Relaxed structures from a DFT study of the aqueous cleavage of the Si-N bond of Si(NH2)3-NHSiF3 (a cluster model of silicon nitride) by OH⁻; 3 further explicit waters

They can include metastable forms and fragments. Learned potentials proposed many of the starting structures.

The reactants' complex (3 F, 14 H, 4 N, 4 O and 2 Si atoms, charge -1, singlet), relaxed in B3LYP-D4 in a continuum of water:
27
pbc="F F F"
N 1.775 -0.674 -0.749
Si 0.638 -0.231 0.506
N 0.513 -1.336 1.859
N 1.376 1.157 1.219
N -0.872 -0.106 -0.238
Si -2.376 0.157 0.292
F -2.628 1.441 1.242
F -3.096 -1.02 1.137
F -3.437 0.404 -0.901
O -1.013 -0.149 3.891
O 2.263 1.453 -2.47
O -1.012 -1.934 -2.354
O -0.56 1.668 -2.475
H 2.702 -0.948 -0.419
H 1.446 -1.391 -1.397
H 1.39 -1.579 2.324
H 0.006 -2.201 1.669
H 0.972 1.536 2.073
H 1.663 1.919 0.608
H -0.928 -1.385 -3.147
H -1.896 -0.537 3.809
H 2.665 2.161 -1.945
H 2.129 0.697 -1.824
H -0.481 -0.582 3.165
H -0.968 -1.282 -1.599
H -0.688 1.059 -1.704
H 0.416 1.703 -2.57

The products' complex (3 F, 14 H, 4 N, 4 O and 2 Si atoms, charge -1, singlet), relaxed in B3LYP-D4 in a continuum of water:
27
pbc="F F F"
N 0.307 -0.589 -1.799
Si -0.788 0.678 -1.261
N -2.455 0.538 -1.716
N -0.222 2.034 -2.171
N -0.102 -1.747 1.511
Si 1.434 -2.269 1.808
F 2.307 -2.786 0.57
F 1.45 -3.504 2.822
F 2.345 -1.124 2.45
O -0.708 0.713 0.346
O -2.842 0.671 1.862
O 2.801 0.315 -0.798
O 1.508 1.659 1.353
H 0.345 -0.747 -2.807
H 0.19 -1.494 -1.343
H -2.692 0.42 -2.699
H -3.066 -0.038 -1.141
H 0.775 2.239 -2.18
H -0.753 2.902 -2.138
H -0.32 -0.824 1.069
H -0.881 -2.401 1.474
H -2.036 0.718 1.254
H -3.372 1.447 1.631
H 2.475 0.82 -0.021
H 1.963 -0.042 -1.199
H 0.631 1.298 0.995
H 1.707 1.116 2.129

An intermediate (3 F, 14 H, 4 N, 4 O and 2 Si atoms, charge -1, singlet), relaxed in B3LYP-D4 in a continuum of water:
27
pbc="F F F"
N 0.129 -1.077 -1.081
Si -1.149 -0.154 -0.245
N -0.67 0.779 1.192
N -2.789 -0.182 -0.844
N -0.789 1.382 -1.335
Si 0.449 2.459 -1.332
F 1.946 1.871 -1.395
F 0.53 3.422 -0.048
F 0.397 3.476 -2.577
O -1.426 -1.642 0.757
O 0.754 -2.695 1.988
O 2.507 -1.275 0.225
O 2.057 0.953 1.846
H -0.048 -2.081 -1.119
H -1.285 1.342 -2.227
H -0.961 1.755 1.193
H -0.941 0.368 2.084
H -3.228 0.638 -1.251
H -3.477 -0.823 -0.459
H -2.116 -1.519 1.424
H 1.091 0.918 1.599
H -0.054 -2.31 1.555
H 1.491 -2.319 1.467
H 1.648 -1.153 -0.307
H 3.168 -1.598 -0.403
H 0.335 -0.753 -2.024
H 2.431 0.22 1.315
